Relaxed surfaces of Ba4Sb2Te (I-42d)

Miller indices refer to the conventional cell with roughly a = 10.4 Å, c = 10.4 Å. A slab's termination, or an adsorbate's site, needn't be the most stable one. Unless it was free, the lattice is the bulk crystal's, which may come from another functional.

A (100) slab (16 Ba, 8 Sb and 4 Te atoms), relaxed in r2SCAN+rVV10:
28
Lattice="10.4544 0 0 0 10.4205 0 0 0 26.2544" pbc="T T F"
Te 4.858 2.737 7.899
Ba 1.713 3.561 8.672
Ba 3.971 9.922 8.672
Sb 2.552 6.784 9.407
Ba 5.809 5.74 9.544
Ba 9.728 7.212 9.982
Sb 6.775 9.074 10.439
Sb 9.098 3.951 10.487
Ba 6.048 2.058 10.994
Ba 9.632 0.701 11.58
Sb 2.592 1.321 11.595
Ba 1.837 4.654 12.416
Ba 3.336 8.458 12.358
Te 5.232 5.178 12.968
Te 0.005 7.848 13.286
Ba 7.064 8.372 13.838
Ba 8.563 4.568 13.896
Sb 7.82 1.284 14.659
Ba 4.404 1.904 14.674
Ba 0.82 0.547 15.261
Sb 1.548 3.952 15.815
Sb 3.87 9.075 15.767
Ba 4.501 5.813 16.272
Ba 0.582 7.286 16.71
Sb 7.779 6.242 16.847
Ba 9.198 3.103 17.582
Ba 6.94 9.465 17.582
Te 10.085 10.289 18.356

A (100) slab (16 Ba, 8 Sb and 4 Te atoms), relaxed in r2SCAN+rVV10 with the first 11 atoms held:
28
Lattice="10.4544 0 0 0 10.4205 0 0 0 25.757" pbc="T T F"
Te 0 0 11.281
Te 5.227 2.605 11.281
Ba 1.846 3.207 12.051
Ba 3.381 9.819 12.051
Sb 2.614 6.513 12.63
Ba 5.997 5.812 13.127
Ba 9.685 7.214 13.127
Sb 9.106 3.908 13.894
Sb 6.576 9.118 13.894
Ba 9.685 0.601 14.662
Ba 5.997 2.004 14.662
Ba 0.756 0.606 8.092
Ba 4.472 1.999 8.092
Sb 1.646 3.762 8.578
Sb 3.581 9.263 8.578
Ba 4.479 6.031 9.465
Ba 0.748 6.995 9.465
Sb 7.841 6.513 10.017
Ba 8.618 3.324 10.62
Ba 7.063 9.702 10.62
Sb 2.614 1.303 14.812
Ba 1.96 4.513 15.744
Ba 3.267 8.513 15.744
Te 5.166 5.667 16.55
Te 0.061 7.359 16.55
Ba 8.287 4.498 17.197
Ba 7.395 8.528 17.197
Sb 7.841 1.303 17.457

A (211) slab (24 Ba, 12 Sb and 6 Te atoms), relaxed in r2SCAN+rVV10 with the first 16 atoms held:
42
Lattice="9.044 0 0 -0.0391 14.7608 0 0 0 28.5419" pbc="T T F"
Ba 1.856 5.439 12.11
Ba 6.299 7.518 12.166
Ba 3.534 13.814 12.793
Ba 8.056 13.812 12.79
Te 1.52 1.867 13.298
Sb 6.042 11.063 13.281
Ba 3.359 9.132 14.244
Ba 7.819 3.83 14.295
Sb 4.503 5.589 14.382
Te 0 7.404 14.364
Sb 6.023 0.948 14.863
Sb 1.52 12.018 14.932
Ba 3.376 2.842 16.125
Ba 7.881 10.22 16.126
Ba 0.295 0.145 16.431
Ba 4.857 12.828 16.376
Ba 3.583 0.489 8.137
Ba 5.095 6.169 8.717
Ba 0.611 6.477 8.67
Te 7.265 8.895 8.948
Sb 2.775 3.674 8.961
Ba 0.127 1.73 10.03
Ba 4.816 11.131 9.988
Sb 1.64 13.262 10.02
Te 6.028 14.659 10.188
Sb 3.002 8.221 10.581
Sb 7.56 4.673 10.752
Ba 0.353 10.339 11.35
Ba 4.839 2.801 11.767
Ba 6.484 6.545 16.948
Ba 2.101 6.557 17.371
Te 4.407 9.393 17.586
Sb 0.027 3.655 17.791
Ba 6.315 1.48 18.451
Ba 1.59 11.407 18.54
Sb 7.552 12.959 18.641
Te 3.062 14.716 18.611
Sb 4.635 4.555 19.2
Sb 8.783 8.368 19.17
Ba 6.341 10.333 20.146
Ba 2.165 2.648 20.175
Ba 7.671 5.442 20.358

A (112) slab (24 Ba, 12 Sb and 6 Te atoms), relaxed in r2SCAN+rVV10 with the first 18 atoms held:
42
Lattice="9.044 0 0 0 14.7848 0 0 0 28.2202" pbc="T T F"
Ba 7.307 1.85 11.803
Ba 2.785 9.239 11.803
Ba 1.202 4.458 12.159
Ba 5.724 6.631 12.159
Ba 4.029 12.939 12.68
Ba 8.551 12.935 12.68
Sb 1.579 0.894 13.282
Sb 6.101 10.194 13.282
Ba 4.226 2.935 14.29
Sb 7.563 4.59 14.313
Sb 3.041 6.498 14.313
Ba 8.748 8.154 14.29
Te 6.082 0 14.862
Te 1.559 11.089 14.862
Ba 8.827 1.846 16.061
Ba 4.305 9.242 16.061
Ba 7.244 11.85 16.418
Ba 2.722 14.024 16.418
Ba 3.975 11.417 8.107
Ba 8.497 14.456 8.107
Ba 6.993 5.406 8.625
Ba 2.471 5.683 8.625
Sb 0.271 2.907 8.877
Sb 4.793 8.181 8.877
Sb 1.384 12.223 9.902
Sb 5.906 13.65 9.902
Ba 2.847 0.862 10.082
Ba 7.369 10.227 10.082
Te 4.608 3.789 10.522
Te 0.086 7.3 10.522
Ba 5.59 5.46 17.311
Ba 1.068 5.629 17.311
Sb 3.191 2.652 17.508
Sb 7.713 8.437 17.508
Sb 4.507 12.048 18.488
Sb 9.029 13.825 18.488
Ba 5.909 0.548 18.63
Ba 1.387 10.541 18.63
Te 7.799 3.501 19.046
Te 3.277 7.587 19.046
Ba 1.297 1.641 20.031
Ba 5.819 9.447 20.031

A (321) slab (32 Ba, 16 Sb and 8 Te atoms), relaxed in r2SCAN+rVV10 with the first 27 atoms held:
56
Lattice="9.044 0 0 -3.0799 22.5405 0 0 0 28.5802" pbc="T T F"
Sb 2.982 6.461 12.099
Ba 4.778 9.398 12.087
Ba 4.88 0.833 12.3
Sb 1.462 11.109 12.504
Sb 3.002 16.693 12.459
Ba 0.493 19.487 12.501
Ba 5.015 19.486 12.497
Te 6.003 12.895 12.831
Ba 1.856 3.346 13.039
Ba 0.319 14.614 13.04
Ba 6.299 5.376 13.487
Te -1.559 22.154 13.529
Ba 0.335 8.082 13.696
Sb -1.52 17.318 14.261
Ba 7.819 1.352 14.88
Sb 2.943 20.955 14.892
Ba 4.841 15.327 15.093
Sb 4.503 3.063 15.298
Sb 6.042 8.646 15.253
Ba -0.988 11.439 15.291
Ba 3.534 11.44 15.294
Te 0 4.849 15.624
Ba 3.359 6.568 15.833
Ba 1.817 17.84 15.833
Te 1.481 14.107 16.323
Ba 6.259 19.87 16.28
Ba 3.376 0.036 16.489
Ba 0.468 21.865 8.258
Ba 1.511 17.527 9.327
Sb 0.067 14.483 9.489
Sb 2.778 2.303 9.642
Sb -1.454 19.449 9.665
Ba 5.074 4.819 9.857
Ba 0.62 5.173 9.89
Te 2.974 20.842 10.092
Ba 0.123 0.169 10.342
Ba -0.943 11.399 10.324
Te 7.317 7.686 10.542
Ba 3.105 13.528 10.788
Ba 6.53 16.321 10.889
Sb 7.554 2.975 11.481
Sb 1.479 9.269 16.9
Sb 5.826 12.831 17.64
Ba 7.936 7.292 17.669
Ba -1.398 15.927 17.713
Sb 0.029 0.612 18.005
Sb 4.534 17.503 18.012
Ba 6.513 3.112 18.246
Ba 2.358 3.343 18.252
Ba 4.49 9.547 18.434
Te -0.006 19.262 18.358
Ba 3.209 20.86 18.631
Te 4.896 6.129 18.975
Ba 3.404 14.575 19.015
Sb 4.391 1.017 19.697
Ba -1.228 21.671 20.358

A (213) slab (32 Ba, 16 Sb and 8 Te atoms), relaxed in r2SCAN+rVV10 with the first 27 atoms held:
56
Lattice="9.044 0 0 -3.0016 22.5824 0 0 0 28.4898" pbc="T T F"
Ba 2.706 17.569 12.084
Te 4.561 20.559 12.093
Ba 5.786 3.646 12.225
Ba 2.509 7.441 12.389
Ba 7.031 7.444 12.389
Sb 6.042 15.947 12.419
Sb 4.581 10.249 12.464
Sb 1.52 14.074 12.778
Ba 8.725 1.152 13.067
Ba 7.228 12.444 13.069
Sb 0.059 4.863 13.498
Ba 1.202 21.6 13.476
Ba -1.737 18.972 13.618
Te 0.039 9.669 14.184
Ba 2.706 3.049 14.873
Te 4.561 6.039 14.881
Ba 2.785 11.709 15.013
Sb 6.042 1.428 15.207
Ba -0.493 15.504 15.178
Ba 4.029 15.507 15.177
Sb 1.579 18.312 15.252
Sb -1.481 22.137 15.567
Ba 5.724 9.215 15.855
Ba 4.226 20.506 15.857
Ba 1.202 7.08 16.265
Sb 6.101 12.926 16.286
Ba 7.307 4.452 16.407
Ba 7.052 5.108 8.287
Ba 5.882 9.323 9.311
Te 7.378 12.516 9.45
Sb 7.828 2.01 9.626
Sb -0.061 7.713 9.607
Ba 2.469 22.092 9.799
Ba -2.071 21.785 9.859
Sb 4.556 6.095 10.095
Ba 1.408 4.361 10.293
Ba -0.536 15.719 10.312
Sb 0.256 19.389 10.556
Ba 1.003 10.766 10.874
Ba 4.343 13.48 10.895
Te 3.053 1.474 11.393
Te 6.151 17.708 16.805
Ba -0.18 11 17.72
Te 1.764 14.191 17.671
Ba -0.277 19.802 17.658
Sb 2.946 9.498 17.888
Sb 1.598 3.882 18.037
Ba 8.312 1.017 18.098
Ba 4.091 1.216 18.109
Sb 7.508 7.74 18.288
Ba 3.138 17.601 18.41
Ba 4.365 6.249 18.622
Ba 4.248 12.321 18.936
Sb 2.798 20.909 18.917
Te 6.22 3.428 19.613
Ba -0.286 5.428 20.28

A (001) slab (32 Ba, 16 Sb and 8 Te atoms), relaxed in r2SCAN+rVV10 with the first 18 atoms held:
56
Lattice="10.4544 0 0 0 20.9089 0 0 0 26.2205" pbc="T T F"
Sb 1.349 2.614 11.808
Sb 9.106 7.841 11.808
Sb 1.349 13.068 11.808
Sb 9.106 18.295 11.808
Ba 8.608 4.457 12.509
Ba 1.846 5.997 12.509
Ba 8.608 14.912 12.509
Ba 1.846 16.451 12.509
Te 5.227 5.227 13.11
Te 5.227 15.682 13.11
Ba 4.457 1.846 13.712
Ba 5.997 8.608 13.712
Ba 4.457 12.301 13.712
Ba 5.997 19.062 13.712
Sb 7.841 1.349 14.413
Sb 2.614 9.106 14.413
Sb 7.841 11.803 14.413
Sb 2.614 19.56 14.413
Te 0 0 8.141
Ba 0.474 3.225 8.581
Ba 9.98 17.684 8.581
Ba 9.767 6.958 8.663
Ba 0.687 13.951 8.663
Sb 7.748 4.298 9.172
Sb 2.543 6.343 9.162
Sb 7.912 14.566 9.162
Sb 2.706 16.611 9.172
Ba 4.494 3.307 9.91
Ba 5.961 17.602 9.91
Ba 5.8 7.067 9.983
Ba 4.654 13.841 9.983
Te 5.227 0 10.659
Te 5.227 10.454 10.717
Ba 8.552 0.715 10.985
Ba 1.902 20.194 10.985
Ba 1.955 9.627 11.124
Ba 8.5 11.282 11.124
Ba 9.647 8.494 15.077
Ba 0.808 12.414 15.077
Ba 0.73 1.89 15.264
Ba 9.725 19.019 15.264
Te 0.03 5.283 15.535
Te 10.425 15.626 15.535
Ba 7.153 4.464 16.278
Ba 3.396 5.79 16.263
Ba 7.058 15.118 16.263
Ba 3.302 16.445 16.278
Sb 4.313 2.685 17.063
Sb 6.33 7.924 17.055
Sb 4.125 12.985 17.055
Sb 6.142 18.224 17.063
Ba 3.461 9.739 17.552
Ba 6.993 11.169 17.552
Ba 7.186 0.468 17.655
Ba 3.268 20.441 17.655
Te 0 0 18.077

A (301) slab (32 Ba, 16 Sb and 8 Te atoms), relaxed in r2SCAN+rVV10 with the first 24 atoms held:
56
Lattice="10.4544 0 0 5.2272 16.4817 0 0 0 28.0988" pbc="T T F"
Sb 6.576 7.818 11.523
Ba 1.846 2.957 11.842
Te 5.227 3.283 12.763
Sb 13.068 15.631 12.803
Ba 9.685 9.381 12.855
Ba 3.381 6.569 13.05
Ba 5.997 14.809 13.052
Sb 9.106 12.76 13.176
Ba 8.608 2.469 13.302
Ba 5.997 10.711 13.3
Sb 13.068 9.888 13.549
Ba 9.685 16.138 13.497
Te 10.454 5.754 13.589
Ba 7.074 6.08 14.51
Sb 1.349 1.219 14.828
Ba 12.301 12.84 15.147
Sb 7.841 9.032 16.108
Te 5.227 13.166 16.068
Ba 4.457 2.782 16.16
Ba 11.224 8.21 16.357
Ba 13.835 16.451 16.355
Sb 3.878 6.161 16.481
Ba 11.224 4.111 16.605
Ba 8.608 12.351 16.607
Ba 1.405 2.773 8.075
Sb 11.723 14.459 8.423
Ba 7.18 9.684 8.881
Sb 2.676 5.618 9.514
Te 10.363 9.848 9.472
Ba 14.679 15.727 9.503
Ba 8.728 13.473 9.636
Sb 8.922 2.961 9.725
Ba 5.908 0.791 9.936
Ba 5.939 4.893 9.915
Sb 2.406 0.157 10.134
Ba 3.204 9.079 10.112
Te 5.297 12.159 10.105
Ba 9.885 6.265 10.231
Ba 12.265 12.695 11.191
Ba 4.482 9.592 16.914
Te 10.42 15.66 16.857
Sb 7.826 3.291 16.965
Sb 11.899 11.04 18.135
Ba 7.074 15.993 18.218
Ba 6.989 6.4 18.321
Sb 2.837 2.735 19.323
Ba 6.054 1.455 19.41
Te 10.219 6.37 19.372
Ba 4.713 12.577 19.623
Ba 8.827 9.831 19.737
Ba 3.072 6.195 19.811
Ba 11.205 13.85 19.76
Sb 14.108 15.995 19.795
Sb 7.976 13.115 19.91
Ba 10.036 2.79 20.117
Te 5.441 8.812 20.17

A (310) slab (32 Ba, 16 Sb and 8 Te atoms), relaxed in r2SCAN+rVV10 with the first 22 atoms held:
56
Lattice="10.4205 0 0 -5.2103 16.5299 0 0 0 28.1662" pbc="T T F"
Te 2.605 8.265 11.659
Ba 5.812 6.27 11.806
Ba -2.004 14.538 11.804
Ba 2.004 11.716 11.998
Sb 1.303 1.2 12.059
Sb -1.303 5.359 12.112
Ba 4.609 1.507 12.97
Te 5.21 13.224 13.312
Ba -0.601 8.411 13.654
Sb 3.908 4.559 14.512
Sb 6.513 8.718 14.565
Ba 2.004 14.732 14.626
Ba 0.601 3.648 14.819
Ba -2.004 11.91 14.82
Te 7.815 1.653 14.965
Ba 3.207 7.926 15.11
Ba -4.609 16.188 15.112
Ba 7.214 5.104 15.304
Sb 1.303 11.118 15.365
Sb -1.303 15.277 15.418
Ba 4.609 11.425 16.276
Te 0 6.612 16.618
Ba -3.507 11.374 8.041
Sb 8.86 1.253 8.131
Sb 1.15 5.504 8.077
Ba 3.407 8.175 8.216
Ba 8.205 4.682 8.294
Te -2.38 14.86 8.286
Ba 1.635 1.999 8.445
Ba 5.706 0.536 8.49
Ba 0.543 12.998 8.778
Sb 6.668 7.987 8.863
Sb 3.701 11.704 8.91
Ba -0.518 7.976 9.767
Ba 4.623 14.999 9.928
Te 5.151 3.363 10.091
Sb -1.306 11.186 11.176
Ba 1.996 4.783 11.265
Sb 1.334 15.284 11.328
Ba 8.427 2.002 11.495
Ba 5.758 10.23 11.515
Ba 4.618 1.83 16.998
Ba 7.015 8.084 17.928
Sb 1.216 2.261 18.028
Ba 0.617 13.631 18.04
Sb 4.106 14.305 18.028
Ba 3.423 5.318 18.091
Ba 0.613 9.53 18.176
Ba 8.283 1.089 18.454
Sb 6.703 4.483 18.64
Te -2.35 11.52 18.575
Ba -3.017 15.465 18.676
Sb 3.828 8.885 18.757
Ba -0.568 4.765 19.373
Te 0.076 16.399 19.757
Ba 5.017 11.734 20.099
